Relaxed point defects in CoCr2O6 (P42/mnm)

Each is one defect in a periodic cell, named by the atoms that it adds and removes. Nearby atoms may have rearranged, and its site needn't be the most stable one. Unless it was free, the lattice is the bulk crystal's, which may come from another functional.

One O vacancy (Co10Cr20O59, net moment 30 μB), relaxed in r2SCAN:
89
Lattice="4.3518 0 8.6305 4.3518 -8.7037 0 8.7037 4.3518 0" pbc="T T T"
O 3.031 -5.638 0.005
Co 4.373 -4.37 0.003
O 5.677 -3.063 0.002
O 10.032 -3.044 0.004
O 3.048 -1.358 0.002
O 7.377 -1.313 0.001
Co 8.687 -0.009 0.001
O 10.003 1.298 0.002
Co 8.631 4.265 0
O 5.217 -5.289 1.404
O 9.549 -5.198 1.43
O 3.517 -3.527 1.434
O 7.868 -3.491 1.434
O 12.267 -3.472 1.388
Cr 2.187 -2.209 1.437
Cr 6.512 -2.175 1.438
Cr 10.891 -2.152 1.433
O 5.172 -0.86 1.428
O 9.544 -0.855 1.432
O 3.401 0.839 1.399
O 7.828 0.832 1.427
Cr 6.493 2.144 1.425
O 9.584 3.539 1.391
Cr 6.643 -6.421 1.571
O 11.736 -5.674 2.838
O 5.705 -7.356 2.906
O 7.405 -5.655 2.934
Cr 4.348 -4.371 2.891
Cr 8.771 -4.281 2.869
Cr 13.075 -4.343 2.868
O 5.679 -3.054 2.879
O 10.068 -3.02 2.884
O 3.016 -1.344 2.889
O 7.363 -1.337 2.881
O 11.734 -1.326 2.893
Cr 4.323 -0.029 2.887
Cr 8.691 -0.011 2.873
O 5.636 1.314 2.869
O 10.015 1.325 2.881
O 7.836 -7.853 4.326
Co 6.541 -6.528 4.347
O 5.216 -5.223 4.333
O 9.576 -5.206 4.294
O 7.853 -3.476 4.317
O 12.214 -3.471 4.32
Co 6.517 -2.19 4.312
Co 10.891 -2.18 4.33
O 5.208 -0.88 4.309
O 9.558 -0.881 4.318
O 7.821 0.847 4.291
O 12.185 0.859 4.32
Co 6.518 2.171 4.26
Co 10.865 2.169 4.322
O 9.583 3.5 4.319
O 11.757 -5.662 5.677
Cr 8.703 -4.366 5.747
O 7.36 -1.338 5.744
Cr 8.675 -0.028 5.74
O 5.696 1.346 5.714
O 9.986 1.313 5.738
O 7.394 -5.677 5.763
Cr 13.122 -4.287 5.753
O 5.67 -3.031 5.755
O 10.041 -3.049 5.755
O 14.417 -3.018 5.767
O 11.719 -1.326 5.756
Cr 4.37 0.003 5.761
Cr 13.045 -0.001 5.76
O 11.729 3.02 5.772
Cr 10.996 -6.42 7.043
O 7.915 -7.829 7.243
O 9.575 -5.287 7.23
O 13.896 -5.203 7.193
O 7.874 -3.521 7.202
O 12.219 -3.494 7.194
Cr 6.54 -2.208 7.199
Cr 10.868 -2.175 7.196
Cr 15.242 -2.15 7.218
O 9.524 -0.86 7.199
O 13.897 -0.851 7.203
O 5.229 -0.817 7.237
O 7.75 0.84 7.226
O 12.179 0.834 7.203
Cr 10.841 2.143 7.183
O 11.732 -5.684 8.627
Co 13.06 -4.345 8.629
Co 8.666 -0.016 8.628
O 9.952 1.288 8.624
O 11.662 2.959 8.623
